Relaxed structures from a DFT study of interstitial H in amorphous In-Ga-Zn oxide (In:Ga:Zn = 1:1:2)

They can include metastable forms and reference structures, such as a clean host or a free molecule. Learned potentials proposed many of the starting structures, and made any amorphous part.

A periodic cell (Ga18HIn18O90Zn36, charge +1), relaxed in r2SCAN:
163
Lattice="12.8108 0 0 0 12.8108 0 0 0 12.8108" pbc="T T T"
Ga 1.479 0.225 0.095
O 10.654 0.259 0.122
Zn 0.301 4.248 0.329
O 6.832 5.148 0.259
Ga 9.042 12.102 0.267
O 11.97 5.852 0.364
Ga 3.298 3.218 0.548
Zn 7.381 7.045 0.541
O 3.846 9.044 0.499
O 2.524 1.6 0.678
O 2.123 4.639 0.725
O 8.789 10.292 0.674
Zn 1.906 8.537 0.759
In 4.341 11.243 0.761
O 5.094 0.406 1.062
O 12.088 2.677 1.075
Ga 6.82 0.803 1.171
O 4.49 6.072 1.426
Ga 11.465 9.856 1.422
O 7.204 2.605 1.643
Ga 10.524 3.527 1.617
O 0.605 12.67 1.684
In 11.508 0.607 2.021
In 5.96 4.478 2.037
Ga 2.752 5.784 2.048
O 10.771 8.228 1.953
Zn 4.959 8.281 1.968
O 0.484 9.531 2.027
O 8.218 12.684 2.016
O 4.342 3.2 2.121
Zn 7.549 9.849 2.084
Zn 3.622 0.961 2.249
Zn 11.503 6.431 2.157
O 7.001 7.919 2.164
O 1.872 7.363 2.266
O 5.706 10.377 2.26
O 10.994 11.339 2.441
O 3.287 11.753 2.526
O 10.034 2.076 2.608
O 10.28 5.004 2.625
In 1.351 11.202 2.971
Zn 9.339 11.638 3.386
In 8.189 1.874 3.463
O 7.059 5.304 3.542
Ga 0.647 8.222 3.527
O 2.473 4.848 3.61
Zn 10.013 8.472 3.684
Zn 4.812 11.138 3.67
O 12.675 6.424 3.861
O 4.815 8.052 3.9
O 8.661 9.877 3.911
O 3.041 1.552 4.045
Zn 3.661 3.389 3.971
Zn 9.062 5.075 4.085
O 11.815 0.896 4.229
H 11.389 1.771 4.172
O 6.27 0.936 4.257
In 6.831 7.352 4.266
O 1.973 9.314 4.401
Ga 0.972 5.078 4.608
O 11.926 8.742 4.616
O 8.976 0.291 4.698
O 0.207 3.379 4.668
O 9.43 6.906 4.716
In 1.068 1.363 4.78
O 1.21 12.071 4.816
O 8.372 3.394 5.007
Ga 3.413 8.286 5.024
Zn 4.505 0.859 5.209
Zn 6.662 4.255 5.281
O 4.274 11.666 5.361
O 4.809 3.756 5.474
Ga 7.341 0.231 5.594
O 2.827 6.687 5.61
In 11.355 6.63 5.724
Zn 10.634 0.118 5.788
O 7.061 8.77 5.846
Ga 8.52 10.073 5.841
O 10.372 10.979 5.836
Zn 4.389 5.659 6.011
O 6.297 6.078 6.019
In 2.321 10.911 6.141
Ga 11.708 9.753 6.16
O 7.221 11.352 6.196
O 0.467 5.482 6.399
Zn 5.486 10.415 6.409
O 3.785 9.333 6.58
In 12.244 3.381 6.657
O 10.642 4.903 6.713
O 0.86 1.657 6.786
Zn 8.812 2.632 6.845
O 10.604 1.772 6.864
O 7.3 1.367 7.007
O 0.397 10.344 7.021
O 4.141 1.289 7.074
O 11.097 8.219 7.119
Zn 1.961 6.295 7.344
Zn 6.92 7.441 7.256
Zn 4.223 3.227 7.409
O 3.588 5.016 7.75
O 8.843 9.799 7.721
Zn 2.305 1.092 7.889
Zn 9.469 5.373 8.142
O 2.285 11.847 8.199
O 5.458 11.203 8.252
In 5.815 0.736 8.36
O 8.364 3.789 8.41
O 8.535 7.045 8.458
Ga 9.844 8.436 8.461
Zn 3.936 8.698 8.462
Zn 11.328 1.384 8.649
Ga 0.49 11.318 8.581
O 12.394 3.123 8.728
O 2.351 7.605 8.663
O 5.597 7.657 8.693
In 7.431 10.75 8.879
O 5.432 2.806 8.971
O 11.946 12.448 9.035
Zn 4.519 5.982 9.105
Zn 3.881 11.53 9.428
O 2.505 2.135 9.481
Ga 6.873 3.742 9.554
O 7.377 12.69 9.569
In 12.368 4.818 9.845
O 10.294 5.145 10.098
O 6.223 5.376 10.132
O 10.591 8.612 10.107
O 4.671 0.34 10.208
Zn 9.515 3.374 10.221
O 0.188 6.67 10.205
In 7.199 7.303 10.205
O 3.736 9.674 10.24
O 0.372 10.447 10.209
Zn 0.887 2.141 10.332
O 7.67 9.323 10.331
O 10.379 1.68 10.384
Ga 1.957 7.156 10.411
Zn 4.123 2.257 10.483
Zn 8.764 0.655 10.63
O 3.463 6.212 10.774
O 7.742 2.832 10.901
Zn 12.37 8.647 10.886
O 9.539 11.573 11.112
In 11.641 11.834 11.134
Zn 2.035 10.247 11.189
Zn 6.153 12.414 11.228
O 12.784 3.482 11.379
O 0.266 0.619 11.557
In 9.351 9.45 11.626
O 1.429 8.421 11.713
Ga 4.874 9.136 11.669
O 5.87 7.598 11.895
O 4.427 3.498 11.953
O 8.737 7.263 11.97
O 5.667 10.746 12.027
Zn 11.489 1.98 12.067
In 4.942 5.589 12.062
In 10.234 5.847 12.108
O 7.609 0.357 12.335
O 11.495 9.934 12.379
O 2.517 11.587 12.445
Zn 7.806 3.457 12.705
O 9.716 3.886 12.757

A periodic cell (Ga18HIn18O90Zn36, charge +1), relaxed in HSE06:
163
Lattice="12.8108 0 0 0 12.8108 0 0 0 12.8108" pbc="T T T"
Ga 1.485 0.225 0.085
O 10.655 0.239 0.117
Zn 0.277 4.252 0.329
O 6.809 5.146 0.264
Ga 9.049 12.085 0.283
O 11.936 5.844 0.356
Zn 7.355 7.049 0.528
O 3.847 9.063 0.49
O 2.539 1.599 0.648
Ga 3.284 3.232 0.552
O 8.775 10.281 0.659
In 4.337 11.258 0.749
O 2.093 4.627 0.764
Zn 1.91 8.537 0.755
O 5.111 0.396 1.079
O 12.067 2.666 1.064
Ga 6.834 0.791 1.192
O 4.475 6.04 1.42
Ga 11.481 9.848 1.422
Ga 10.499 3.499 1.595
O 7.198 2.593 1.663
O 0.607 12.691 1.673
In 11.508 0.605 2.005
In 5.947 4.473 2.03
O 10.798 8.23 1.961
Zn 4.967 8.362 1.985
O 0.5 9.544 2.036
O 8.219 12.66 2.023
O 4.334 3.204 2.119
Ga 2.744 5.788 2.057
Zn 7.561 9.846 2.113
Zn 3.611 0.97 2.235
Zn 11.486 6.415 2.167
O 6.981 7.916 2.159
O 1.888 7.377 2.269
O 5.701 10.392 2.253
O 11.011 11.345 2.417
O 3.268 11.758 2.497
O 10.018 2.05 2.59
O 10.262 4.974 2.589
In 1.339 11.225 2.953
Zn 9.37 11.633 3.391
In 8.194 1.872 3.478
O 7.053 5.291 3.527
Ga 0.661 8.229 3.534
O 2.47 4.874 3.633
Zn 10.043 8.451 3.701
Zn 4.785 11.167 3.65
O 12.688 6.432 3.845
O 4.826 8.109 3.918
O 8.701 9.871 3.872
O 3.014 1.56 4.037
Zn 3.635 3.393 3.961
Zn 9.079 5.059 4.075
O 11.813 0.905 4.214
H 11.396 1.779 4.157
In 6.789 7.316 4.239
O 6.276 0.961 4.274
O 1.984 9.324 4.416
Ga 0.939 5.067 4.585
O 11.958 8.745 4.634
O 8.971 0.285 4.697
O 0.184 3.373 4.68
O 9.573 6.837 4.695
In 1.055 1.362 4.781
O 1.179 12.075 4.792
O 8.368 3.384 5.012
Ga 3.429 8.319 5.046
Zn 4.494 0.905 5.21
Zn 6.652 4.244 5.264
O 4.19 11.715 5.326
O 4.799 3.728 5.465
Ga 7.335 0.188 5.575
O 2.873 6.725 5.635
Zn 10.628 0.121 5.782
In 11.392 6.624 5.763
O 7.284 8.598 5.792
Ga 8.508 10.036 5.813
O 10.35 10.969 5.832
Zn 4.382 5.632 6.014
O 6.278 6.051 6.001
O 7.129 11.266 6.009
In 2.267 10.917 6.12
Ga 11.694 9.755 6.159
O 0.481 5.497 6.374
Zn 5.366 10.59 6.46
O 3.781 9.388 6.596
In 12.254 3.379 6.674
O 0.887 1.677 6.775
O 10.702 4.913 6.79
O 10.614 1.769 6.87
Zn 8.805 2.607 6.855
O 7.347 1.271 7.025
O 0.373 10.369 7.022
O 4.171 1.285 7.093
O 11.071 8.238 7.12
Zn 6.94 7.395 7.242
Zn 1.978 6.293 7.333
Zn 4.23 3.226 7.415
O 8.806 9.843 7.73
O 3.591 5.01 7.757
Zn 2.325 1.089 7.884
Zn 9.48 5.368 8.179
O 2.281 11.845 8.193
O 5.501 11.268 8.283
In 5.843 0.763 8.389
O 8.358 3.787 8.412
O 8.542 7.049 8.483
Ga 9.815 8.468 8.456
Zn 3.934 8.693 8.463
Ga 0.491 11.322 8.589
Zn 11.326 1.385 8.656
O 12.416 3.123 8.738
O 2.361 7.595 8.669
O 5.605 7.655 8.671
In 7.443 10.759 8.942
O 5.449 2.818 8.969
Zn 4.512 5.988 9.113
O 11.957 12.452 9.053
Zn 3.887 11.562 9.438
O 2.512 2.126 9.481
Ga 6.875 3.763 9.559
O 7.391 12.695 9.597
In 12.35 4.803 9.865
O 10.294 5.128 10.13
O 6.223 5.392 10.133
O 10.578 8.638 10.096
O 4.689 0.364 10.217
O 0.196 6.646 10.182
In 7.186 7.312 10.197
O 3.748 9.696 10.23
O 0.374 10.445 10.208
Zn 0.892 2.141 10.322
Zn 9.493 3.366 10.26
O 10.379 1.685 10.386
Ga 1.952 7.142 10.408
O 7.672 9.316 10.352
Zn 4.124 2.276 10.482
Zn 8.797 0.622 10.654
O 3.458 6.208 10.783
O 7.715 2.85 10.909
Zn 12.366 8.641 10.864
O 9.556 11.555 11.111
In 11.647 11.816 11.136
Zn 2.035 10.231 11.188
Zn 6.16 12.446 11.253
O 12.797 3.477 11.379
O 0.267 0.605 11.552
In 9.36 9.441 11.634
O 1.429 8.408 11.706
Ga 4.872 9.152 11.666
O 5.855 7.606 11.876
O 4.402 3.523 11.957
O 8.733 7.255 11.974
O 5.65 10.766 12.014
Zn 11.51 1.956 12.057
In 4.931 5.599 12.069
In 10.201 5.83 12.127
O 7.628 0.359 12.355
O 11.501 9.93 12.38
O 2.519 11.59 12.431
Zn 7.779 3.451 12.716
O 9.688 3.874 12.747

A periodic cell (Ga18In18O90Zn36), relaxed in r2SCAN:
162
Lattice="12.8108 0 0 0 12.8108 0 0 0 12.8108" pbc="T T T"
Ga 1.466 0.2 0.045
O 10.584 0.186 0.013
Zn 0.265 4.264 0.317
O 6.792 5.175 0.265
O 11.952 5.872 0.329
Ga 3.236 3.212 0.543
Zn 7.34 7.071 0.538
O 3.843 9.072 0.491
O 8.678 10.316 0.612
O 2.422 1.609 0.714
Zn 1.914 8.57 0.74
In 4.33 11.275 0.737
Ga 9.089 12.109 0.743
O 2.075 4.641 0.754
O 5.037 0.465 0.956
O 12.043 2.671 1.024
Ga 6.769 0.836 1.103
O 4.463 6.057 1.405
Ga 11.456 9.862 1.385
O 0.518 12.516 1.545
O 7.134 2.628 1.614
Ga 10.462 3.514 1.563
O 10.786 8.226 1.926
In 11.534 0.679 1.986
In 5.911 4.468 2.023
Ga 2.737 5.81 2.036
Zn 4.977 8.372 1.977
O 4.29 3.183 2.113
Zn 11.51 6.41 2.143
O 0.444 9.573 2.063
Zn 3.615 0.996 2.236
O 1.855 7.392 2.231
O 6.985 7.934 2.164
Zn 7.56 9.903 2.164
O 10.71 11.399 2.196
O 7.998 12.716 2.163
O 5.681 10.398 2.253
O 9.903 2.013 2.418
O 3.294 11.795 2.502
O 10.292 4.971 2.609
In 1.364 11.244 2.972
In 8.137 1.782 3.418
O 7.049 5.264 3.52
Ga 0.656 8.226 3.525
O 2.518 4.912 3.626
Zn 9.962 8.394 3.635
Zn 4.832 11.19 3.674
O 12.693 6.409 3.816
O 8.645 9.811 3.847
O 4.826 8.029 3.89
Zn 9.799 11.444 3.881
O 11.99 0.704 4.022
O 3.033 1.553 4.049
Zn 3.623 3.389 3.973
Zn 9.064 5.009 4.064
In 6.825 7.295 4.241
O 6.286 0.937 4.328
O 2.003 9.294 4.401
Ga 0.991 5.099 4.591
O 11.947 8.686 4.625
O 9.056 0.303 4.728
In 1.031 1.351 4.742
O 0.254 3.41 4.688
O 9.467 6.832 4.68
O 1.331 12.059 4.826
O 8.361 3.344 4.975
Ga 3.455 8.292 5.034
Zn 4.506 0.879 5.226
Zn 6.641 4.197 5.247
Zn 10.762 0.922 5.384
O 4.288 11.683 5.369
O 4.785 3.715 5.48
Ga 7.408 0.18 5.607
O 2.867 6.71 5.649
In 11.367 6.636 5.711
O 10.271 10.748 5.699
O 7.157 8.617 5.836
Ga 8.495 9.941 5.848
Zn 4.387 5.62 6.023
O 6.291 6.007 6.011
O 7.212 11.265 6.045
In 2.347 10.881 6.146
Ga 11.691 9.7 6.167
O 0.488 5.53 6.38
Zn 5.475 10.53 6.513
O 3.841 9.347 6.594
In 12.315 3.467 6.679
O 0.842 1.651 6.764
O 10.686 4.953 6.766
O 10.598 2.009 6.903
Zn 8.731 2.688 6.873
O 7.359 1.296 7.035
O 0.378 10.343 6.993
O 4.152 1.272 7.097
O 11.107 8.185 7.157
Zn 6.916 7.358 7.263
Zn 4.178 3.203 7.436
Zn 1.965 6.322 7.353
O 3.551 4.996 7.758
O 8.836 9.775 7.757
Zn 2.296 1.056 7.851
Zn 9.487 5.363 8.18
O 2.326 11.808 8.193
O 5.611 11.274 8.323
In 5.849 0.748 8.393
O 8.325 3.817 8.434
O 8.516 7.02 8.484
Ga 9.835 8.404 8.482
Zn 3.95 8.678 8.465
Ga 0.511 11.324 8.543
Zn 11.339 1.419 8.615
O 12.468 3.141 8.74
O 2.33 7.64 8.665
O 5.574 7.603 8.676
O 5.422 2.817 8.973
In 7.693 10.892 9.038
O 12.058 12.536 9.004
Zn 4.499 5.949 9.11
O 2.519 2.111 9.441
Zn 3.963 11.531 9.439
Ga 6.847 3.755 9.584
O 7.417 0.017 9.655
In 12.364 4.821 9.873
O 10.291 5.113 10.105
O 4.691 0.352 10.245
O 6.184 5.383 10.156
O 0.178 6.68 10.2
In 7.171 7.315 10.207
O 10.547 8.481 10.154
O 3.749 9.678 10.218
O 0.348 10.425 10.159
Zn 0.885 2.13 10.268
Zn 9.47 3.351 10.292
O 10.403 1.689 10.37
Ga 1.941 7.172 10.409
O 7.592 9.332 10.374
Zn 4.112 2.243 10.486
O 9.602 11.407 10.589
Zn 8.912 0.51 10.801
O 3.421 6.193 10.768
O 7.692 2.863 10.942
Zn 12.341 8.642 10.867
Zn 2.026 10.254 11.129
In 11.617 11.82 11.054
Zn 6.207 12.455 11.262
O 0.023 3.476 11.375
O 0.25 0.615 11.519
In 9.318 9.502 11.603
O 1.413 8.445 11.705
Ga 4.889 9.166 11.656
O 5.83 7.603 11.89
Zn 11.527 1.961 12.017
O 4.363 3.501 11.952
O 8.689 7.281 11.972
O 5.646 10.783 12.01
In 4.908 5.595 12.063
In 10.211 5.909 12.076
O 11.457 9.95 12.347
O 7.718 0.267 12.405
O 2.533 11.598 12.372
Zn 7.777 3.502 12.724
O 9.684 3.944 12.716

A periodic cell (Ga18In18O90Zn36), relaxed in HSE06:
162
Lattice="12.8108 0 0 0 12.8108 0 0 0 12.8108" pbc="T T T"
Ga 1.466 0.197 0.049
O 10.587 0.181 0.021
Zn 0.24 4.264 0.315
O 6.774 5.173 0.267
O 11.914 5.862 0.321
Ga 3.226 3.222 0.547
Zn 7.316 7.073 0.526
O 3.841 9.089 0.486
O 8.684 10.322 0.599
O 2.437 1.605 0.689
Zn 1.916 8.566 0.734
In 4.325 11.289 0.724
O 2.046 4.623 0.783
Ga 9.098 12.109 0.751
O 5.049 0.456 0.973
O 12.023 2.662 1.025
Ga 6.777 0.83 1.117
O 4.445 6.016 1.391
Ga 11.461 9.861 1.39
O 7.127 2.621 1.629
Ga 10.441 3.491 1.555
O 0.524 12.534 1.555
O 10.803 8.233 1.947
In 11.535 0.679 1.991
In 5.9 4.462 2.014
Ga 2.726 5.806 2.039
Zn 4.981 8.444 1.989
O 4.285 3.184 2.112
Zn 11.488 6.401 2.146
O 0.449 9.584 2.075
Zn 3.601 1 2.227
O 1.864 7.397 2.227
O 6.965 7.935 2.158
Zn 7.57 9.899 2.162
O 5.688 10.424 2.239
O 10.721 11.402 2.194
O 8.005 12.716 2.166
O 9.896 1.998 2.424
O 3.284 11.794 2.481
O 10.265 4.955 2.576
In 1.363 11.253 2.964
In 8.138 1.773 3.428
O 7.032 5.267 3.504
Ga 0.662 8.227 3.525
O 2.511 4.925 3.639
Zn 9.982 8.378 3.662
Zn 4.826 11.224 3.654
O 12.7 6.412 3.793
O 8.667 9.803 3.824
O 4.824 8.083 3.897
Zn 9.8 11.434 3.877
O 11.994 0.726 4.017
O 3.017 1.555 4.047
Zn 3.603 3.39 3.965
Zn 9.067 5.008 4.054
In 6.774 7.282 4.219
O 6.298 0.941 4.346
O 2.004 9.298 4.405
Ga 0.962 5.088 4.565
O 9.057 0.295 4.732
In 1.024 1.35 4.747
O 0.237 3.405 4.7
O 9.569 6.785 4.68
O 11.976 8.669 4.656
O 1.315 12.059 4.81
O 8.353 3.339 4.972
Ga 3.456 8.318 5.048
Zn 4.501 0.901 5.232
Zn 6.634 4.199 5.229
O 4.249 11.706 5.347
Zn 10.755 0.938 5.372
O 4.781 3.699 5.468
Ga 7.413 0.152 5.605
In 11.4 6.635 5.748
O 2.905 6.734 5.66
O 10.261 10.72 5.694
O 7.269 8.524 5.797
Ga 8.49 9.925 5.83
Zn 4.383 5.601 6.022
O 6.279 6.002 5.991
O 7.171 11.222 5.956
In 2.318 10.89 6.134
Ga 11.688 9.694 6.175
O 0.504 5.541 6.353
Zn 5.42 10.617 6.523
O 3.827 9.386 6.6
In 12.33 3.472 6.693
O 0.874 1.673 6.756
O 10.744 4.973 6.838
O 10.61 2.018 6.898
Zn 8.729 2.671 6.878
O 0.366 10.363 6.993
O 7.392 1.24 7.051
O 4.182 1.268 7.113
O 11.098 8.196 7.172
Zn 1.985 6.316 7.337
Zn 6.928 7.334 7.251
Zn 4.202 3.203 7.433
O 3.564 4.992 7.761
O 8.808 9.788 7.755
Zn 2.316 1.061 7.855
Zn 9.492 5.362 8.208
O 2.323 11.809 8.183
O 5.63 11.301 8.326
In 5.876 0.764 8.414
O 8.315 3.822 8.425
O 8.517 7.025 8.501
Ga 9.817 8.422 8.482
Zn 3.947 8.681 8.461
Ga 0.514 11.331 8.545
Zn 11.336 1.422 8.615
O 12.481 3.146 8.745
O 2.347 7.62 8.671
O 5.582 7.61 8.661
O 5.439 2.822 8.971
In 7.682 10.882 9.049
O 12.074 12.546 9.016
Zn 4.49 5.965 9.118
Zn 3.972 11.552 9.437
O 2.52 2.092 9.459
Ga 6.848 3.779 9.581
O 7.433 12.807 9.668
In 12.342 4.807 9.889
O 10.286 5.098 10.132
O 10.541 8.501 10.147
O 4.715 0.364 10.243
O 6.185 5.401 10.155
O 0.187 6.653 10.183
In 7.161 7.33 10.201
O 3.753 9.695 10.212
O 0.35 10.427 10.155
Zn 0.883 2.129 10.27
Zn 9.452 3.339 10.316
O 10.396 1.688 10.369
Ga 1.937 7.155 10.405
O 7.609 9.333 10.379
Zn 4.117 2.252 10.484
O 9.633 11.398 10.597
Zn 8.933 0.478 10.811
O 3.419 6.191 10.779
O 7.669 2.884 10.941
Zn 12.34 8.637 10.852
Zn 2.025 10.242 11.128
In 11.633 11.808 11.055
Zn 6.22 12.463 11.273
O 0.016 3.469 11.376
O 0.248 0.6 11.525
In 9.331 9.505 11.604
O 1.415 8.433 11.695
Ga 4.878 9.176 11.655
O 5.817 7.612 11.873
Zn 11.531 1.941 12.017
O 4.345 3.516 11.955
O 8.686 7.274 11.975
O 5.63 10.792 12.001
In 4.903 5.597 12.063
In 10.172 5.882 12.094
O 7.726 0.276 12.418
O 11.466 9.949 12.353
O 2.526 11.596 12.371
Zn 7.752 3.495 12.729
O 9.659 3.923 12.715

A periodic cell (Ga18HIn18O90Zn36, charge +1), relaxed in r2SCAN:
163
Lattice="12.8108 0 0 0 12.8108 0 0 0 12.8108" pbc="T T T"
O 10.643 0.216 0.116
Ga 1.526 0.161 0.219
Zn 0.274 4.134 0.185
O 11.965 5.775 0.241
O 6.804 5.206 0.282
Ga 3.25 3.231 0.435
O 2.064 4.645 0.525
Zn 7.312 7.107 0.57
O 3.871 9.115 0.634
O 8.754 10.344 0.643
O 2.451 1.636 0.697
Ga 9.1 12.156 0.692
Zn 1.916 8.703 0.76
O 5.078 0.5 0.9
Ga 6.806 0.904 0.945
In 4.389 11.302 0.853
O 12.036 2.664 1.002
O 4.4 5.984 1.316
Ga 10.467 3.521 1.549
Ga 11.51 9.906 1.467
O 7.157 2.646 1.594
O 0.596 12.59 1.746
Ga 2.629 5.85 1.832
O 4.288 3.171 2.017
In 5.87 4.493 2.008
O 10.906 8.226 1.971
In 11.597 0.727 2.102
Zn 11.62 6.37 2.064
O 1.696 7.389 2.108
Zn 5.012 8.568 2.134
O 0.5 9.693 2.123
O 7.98 12.774 2.075
Zn 3.681 1.105 2.219
O 7.002 8.021 2.195
Zn 7.563 10 2.166
O 10.784 11.435 2.29
O 5.725 10.52 2.438
O 9.967 2.05 2.518
O 10.318 5 2.58
O 3.401 11.935 2.609
In 1.494 11.3 3.109
In 8.125 1.732 3.371
O 2.317 4.924 3.37
O 7.043 5.292 3.481
Ga 0.549 8.264 3.478
Zn 9.842 8.404 3.514
Zn 5.13 11.828 3.716
Zn 3.438 3.507 3.777
O 12.652 6.471 3.827
O 4.763 7.806 3.87
O 8.618 9.864 3.924
Zn 9.882 11.416 3.949
Zn 9.044 5.032 3.992
O 3.118 1.619 4.052
O 12.129 0.886 4.156
O 6.214 0.688 4.345
In 6.801 7.269 4.251
O 1.954 9.147 4.423
O 9.255 6.919 4.61
O 11.863 8.774 4.639
O 9.039 0.294 4.72
Ga 1.128 5.345 4.713
In 1.194 1.416 4.902
O 8.324 3.329 4.886
O 0.487 3.565 4.915
Ga 3.354 8.008 4.972
O 1.447 12.059 4.995
O 4.803 3.597 5.209
Zn 6.632 4.243 5.186
Zn 10.717 0.999 5.343
Zn 4.661 1.634 5.374
O 4.368 11.377 5.466
O 2.696 6.385 5.565
In 11.244 6.79 5.611
Ga 7.43 0.125 5.679
O 10.257 10.835 5.788
O 7.009 8.649 5.876
Ga 8.5 9.944 5.884
O 6.104 5.929 6.041
H 4.496 12.162 6.104
Zn 4.235 5.214 6.225
Ga 11.653 9.742 6.225
In 2.336 10.616 6.18
Zn 5.538 10.005 6.337
O 7.241 11.268 6.34
O 0.266 5.829 6.429
In 12.069 3.826 6.538
O 10.38 5.062 6.544
O 3.73 9.009 6.503
O 1.79 1.887 6.792
Zn 8.764 2.831 6.797
O 10.681 2.137 6.873
O 4.573 0.592 6.985
O 7.488 1.383 6.976
O 0.319 10.402 7.073
O 11.098 8.2 7.184
Zn 6.875 7.227 7.259
Zn 1.803 6.547 7.403
O 8.861 9.664 7.735
Zn 2.825 0.718 7.877
O 3.159 4.972 7.872
Zn 2.13 3.344 8.009
Zn 9.489 5.369 8.225
O 2.459 11.599 8.214
O 5.391 10.414 8.298
In 6.042 0.952 8.415
O 0.013 3.39 8.429
O 8.347 3.813 8.45
O 8.494 6.998 8.509
Ga 9.85 8.351 8.535
Zn 4.096 8.735 8.518
Zn 11.436 1.561 8.555
Ga 0.606 11.41 8.586
O 5.555 7.437 8.677
O 2.366 7.802 8.689
In 7.41 10.64 8.781
O 12.684 0.219 9.008
O 5.424 2.851 8.969
Zn 4.42 5.845 9.096
O 2.557 2.001 9.433
Zn 4.105 11.39 9.419
O 7.415 12.57 9.51
Ga 6.847 3.77 9.59
In 12.504 4.757 9.94
O 4.788 0.264 10.121
O 10.402 5.031 10.057
Zn 0.89 1.601 10.217
O 6.171 5.365 10.193
O 0.251 6.66 10.162
In 7.128 7.308 10.227
O 10.577 8.414 10.208
O 0.323 10.513 10.182
O 10.434 1.639 10.264
Zn 9.479 3.305 10.309
Zn 4.2 2.231 10.429
Ga 1.989 7.242 10.409
O 7.648 9.316 10.351
O 3.728 9.646 10.391
Zn 8.958 0.357 10.593
O 9.812 11.401 10.648
O 3.403 6.169 10.756
O 7.7 2.844 10.933
Zn 12.369 8.6 10.893
O 0.076 3.205 11.227
Zn 2.024 10.3 11.162
Zn 6.263 12.316 11.204
In 11.715 11.742 11.309
In 9.334 9.505 11.602
O 0.275 0.474 11.714
O 1.401 8.48 11.717
Ga 4.871 9.165 11.786
O 4.429 3.473 11.888
O 5.829 7.611 11.927
Zn 11.505 1.889 12.012
In 4.909 5.592 12.044
In 10.207 5.902 12.016
O 8.686 7.276 11.993
O 5.71 10.752 12.131
O 7.781 0.251 12.28
O 11.512 9.9 12.432
O 2.532 11.527 12.54
Zn 7.773 3.565 12.693
O 9.697 3.92 12.684

A periodic cell (Ga18HIn18O90Zn36, charge +1), relaxed in HSE06:
163
Lattice="12.8108 0 0 0 12.8108 0 0 0 12.8108" pbc="T T T"
O 10.64 0.203 0.132
Ga 1.52 0.173 0.176
Zn 0.251 4.12 0.183
O 11.933 5.755 0.245
O 6.79 5.203 0.289
Ga 3.244 3.239 0.428
O 2.039 4.627 0.538
Zn 7.295 7.109 0.569
O 3.869 9.129 0.635
O 8.758 10.348 0.638
O 2.456 1.635 0.663
Ga 9.086 12.157 0.68
Zn 1.92 8.692 0.764
In 4.379 11.311 0.839
O 5.083 0.492 0.903
Ga 6.804 0.9 0.958
O 12.023 2.642 1.003
O 4.377 5.946 1.304
Ga 11.523 9.901 1.494
O 7.152 2.638 1.607
Ga 10.466 3.498 1.564
O 0.592 12.587 1.701
Ga 2.61 5.835 1.836
O 4.286 3.172 2.004
In 5.859 4.491 2.001
O 10.925 8.23 2.002
In 11.604 0.715 2.101
Zn 11.609 6.364 2.073
O 1.691 7.38 2.106
O 0.513 9.7 2.146
O 7.991 12.783 2.07
Zn 3.659 1.104 2.197
O 6.989 8.022 2.203
Zn 5.015 8.623 2.153
Zn 7.575 9.992 2.179
O 10.817 11.429 2.32
O 5.733 10.545 2.421
O 9.978 2.036 2.55
O 10.311 4.983 2.573
O 3.394 11.928 2.592
In 1.483 11.331 3.087
In 8.125 1.728 3.373
O 2.304 4.913 3.375
O 7.026 5.304 3.466
Ga 0.548 8.263 3.489
Zn 9.874 8.402 3.559
Zn 5.125 11.838 3.709
Zn 3.435 3.497 3.763
O 12.654 6.474 3.828
O 4.748 7.835 3.875
O 8.632 9.861 3.922
O 3.11 1.612 4.034
Zn 9.036 5.046 3.978
Zn 9.884 11.418 3.966
O 12.163 0.904 4.139
In 6.76 7.267 4.247
O 6.232 0.699 4.349
O 1.943 9.134 4.44
O 9.302 6.899 4.633
O 9.05 0.308 4.724
Ga 1.113 5.341 4.709
O 11.866 8.761 4.663
In 1.206 1.426 4.915
O 8.317 3.333 4.881
O 0.47 3.569 4.948
Ga 3.342 8.012 4.982
O 1.45 12.059 4.975
O 4.804 3.596 5.19
Zn 6.624 4.25 5.163
Zn 10.722 1.08 5.28
Zn 4.643 1.635 5.376
O 4.362 11.384 5.457
O 2.71 6.38 5.554
In 11.256 6.786 5.641
Ga 7.44 0.129 5.681
O 10.247 10.809 5.799
O 7.011 8.642 5.857
Ga 8.49 9.944 5.881
O 6.113 5.94 6.023
H 4.501 12.158 6.093
Zn 4.245 5.213 6.208
Ga 11.651 9.734 6.239
In 2.322 10.621 6.165
Zn 5.534 10.014 6.33
O 7.234 11.267 6.308
O 0.277 5.853 6.415
O 3.715 9.027 6.502
In 12.098 3.844 6.591
O 10.421 5.068 6.603
O 1.889 1.92 6.753
Zn 8.76 2.84 6.796
O 10.691 2.15 6.866
O 4.604 0.585 6.986
O 7.523 1.36 6.999
O 0.315 10.413 7.07
O 11.088 8.205 7.2
Zn 6.881 7.23 7.254
Zn 1.831 6.534 7.392
O 8.833 9.661 7.737
Zn 2.844 0.725 7.877
O 3.204 4.986 7.866
Zn 2.166 3.359 8.02
O 2.458 11.602 8.197
Zn 9.488 5.376 8.254
O 5.4 10.406 8.29
In 6.058 0.947 8.415
O 0.124 3.492 8.437
Zn 11.302 1.406 8.515
O 8.342 3.819 8.456
O 8.493 7.005 8.525
Ga 9.837 8.366 8.543
Zn 4.095 8.732 8.513
Ga 0.609 11.419 8.58
O 5.569 7.446 8.68
O 2.374 7.782 8.697
In 7.394 10.616 8.795
O 12.723 0.261 8.903
O 5.447 2.833 8.976
Zn 4.419 5.869 9.113
O 2.56 1.993 9.435
Zn 4.107 11.389 9.396
O 7.412 12.541 9.507
Ga 6.843 3.778 9.597
In 12.494 4.775 9.959
O 4.8 0.258 10.102
Zn 0.843 1.638 10.15
O 10.4 5.018 10.086
O 10.403 1.61 10.242
O 6.174 5.375 10.197
O 0.255 6.663 10.197
In 7.123 7.311 10.231
O 10.572 8.448 10.206
O 0.316 10.546 10.183
Zn 9.468 3.287 10.291
Zn 4.201 2.226 10.421
Ga 1.991 7.245 10.416
O 7.663 9.306 10.36
O 3.733 9.652 10.386
Zn 8.947 0.319 10.602
O 9.834 11.391 10.683
O 3.405 6.182 10.775
O 7.695 2.864 10.938
Zn 12.368 8.587 10.893
O 0.034 3.205 11.218
Zn 2.025 10.303 11.153
Zn 6.251 12.319 11.207
In 11.719 11.706 11.372
In 9.337 9.496 11.611
O 0.261 0.465 11.669
O 1.409 8.493 11.715
Ga 4.86 9.166 11.789
O 4.412 3.485 11.879
O 5.822 7.614 11.922
Zn 11.503 1.867 12.005
In 4.907 5.591 12.045
In 10.175 5.857 12.046
O 8.693 7.258 12.004
O 5.694 10.753 12.126
O 7.77 0.253 12.286
O 11.523 9.884 12.462
O 2.536 11.545 12.517
Zn 7.763 3.562 12.703
O 9.685 3.892 12.707
